Relaxed point defects in NaMg4P3 (R-3m)

Each is one defect in a periodic cell, named by the atoms that it adds and removes. Nearby atoms may have rearranged, and its site needn't be the most stable one. Unless it was free, the lattice is the bulk crystal's, which may come from another functional.

One interstitial Ge atom (GeMg32Na8P24), relaxed in r2SCAN with the lattice free:
65
Lattice="-8.4428 -7.3856 -0.0117 -8.4428 7.3855 0.0115 0.0002 -19.7118 -11.0692" pbc="T T T"
Na -8.441 -26.81 -11.075
Na -12.609 -19.651 -11.065
Na -4.272 -19.651 -11.064
Na -10.546 -23.393 -11.043
Na -6.335 -23.393 -11.043
Mg -8.441 -17.371 -10.334
P -8.441 -14.848 -9.853
P -8.441 -22.126 -9.079
P -10.583 -11.058 -9.125
P -6.298 -11.058 -9.125
P -10.412 -18.268 -8.97
P -6.47 -18.268 -8.97
P -12.66 -14.704 -8.991
P -4.221 -14.704 -8.991
Mg -10.44 -13.547 -9.004
Mg -6.441 -13.547 -9.004
Mg -10.532 -20.818 -8.599
Mg -6.349 -20.818 -8.599
Mg -8.441 -9.828 -8.595
Mg -12.663 -17.196 -8.482
Mg -4.218 -17.196 -8.482
Mg -8.441 -16.399 -7.727
Ge -8.441 -13.796 -6.711
Mg -10.402 -11.298 -6.652
Mg -6.479 -11.298 -6.652
Mg -8.441 -7.38 -6.582
Mg -12.584 -14.717 -6.509
Mg -4.298 -14.717 -6.509
Mg -14.844 -11.113 -6.477
Mg -2.038 -11.113 -6.477
P -8.441 -9.842 -5.65
P -12.696 -9.842 -5.54
P -4.186 -9.842 -5.54
P -10.57 -6.196 -5.489
P -6.312 -6.196 -5.489
P -8.441 -2.677 -5.268
P -10.552 -13.493 -5.221
P -6.329 -13.493 -5.221
Mg -14.881 -8.598 -4.455
Mg -2 -8.598 -4.454
Mg -10.481 -8.722 -4.427
Mg -6.4 -8.722 -4.427
Mg -8.441 -5.082 -4.361
Mg -12.626 -4.85 -4.41
Mg -4.255 -4.85 -4.41
Mg -8.441 -12.072 -4.267
Mg -8.441 -2.58 -2.485
Mg -12.611 -2.443 -2.462
Mg -4.27 -2.443 -2.462
Mg -10.568 -6.206 -2.363
Mg -6.314 -6.206 -2.363
Mg -10.589 1.192 -2.401
Mg -6.293 1.192 -2.401
P -10.597 -8.649 -1.945
P -6.284 -8.649 -1.945
P -8.441 -4.992 -1.884
P -12.636 -4.906 -1.933
P -4.246 -4.906 -1.932
P -10.516 -1.265 -1.931
P -6.365 -1.265 -1.931
P -8.441 2.375 -1.781
Mg -8.441 -9.855 -1.517
Na -8.441 -0.504 -0.146
Na -11.055 3.775 0.002
Na -5.827 3.775 0.002
